Relaxed crystal structures

Mg3Co2Ga7 (C2/c), relaxed in revTPSS:
{"group": "C2/c", "cell": {"a": 8.952, "b": 9.305, "c": 9.282, "beta": 93.55}, "sites": [["Mg", "4e", 0, 0.1442, 0.25], ["Mg", "8f", 0.1892, 0.4471, 0.3029], ["Co", "8f", 0.2424, 0.2732, 0.8563], ["Ga", "4e", 0, 0.7737, 0.25], ["Ga", "8f", 0.063, 0.3695, 0.0178], ["Ga", "8f", 0.1231, 0.0677, 0.9739], ["Ga", "8f", 0.2214, 0.3319, 0.6025]]}

LaMg6Ga2 (P4/mmm), relaxed in r2SCAN:
{"group": "P4/mmm", "cell": {"a": 4.447, "c": 10.361}, "sites": [["La", "1a", 0, 0, 0], ["Mg", "1b", 0, 0, 0.5], ["Mg", "1d", 0.5, 0.5, 0.5], ["Mg", "4i", 0, 0.5, 0.2784], ["Ga", "2h", 0.5, 0.5, 0.1192]]}

Li2Mg2Ga (Cmcm), relaxed in r2SCAN:
{"group": "Cmcm", "cell": {"a": 4.677, "b": 16.741, "c": 4.645}, "sites": [["Li", "4c", 0, 0.0602, 0.25], ["Li", "4c", 0, 0.8494, 0.25], ["Mg", "4c", 0, 0.249, 0.25], ["Mg", "4c", 0, 0.4448, 0.25], ["Ga", "4c", 0, 0.6495, 0.25]]}
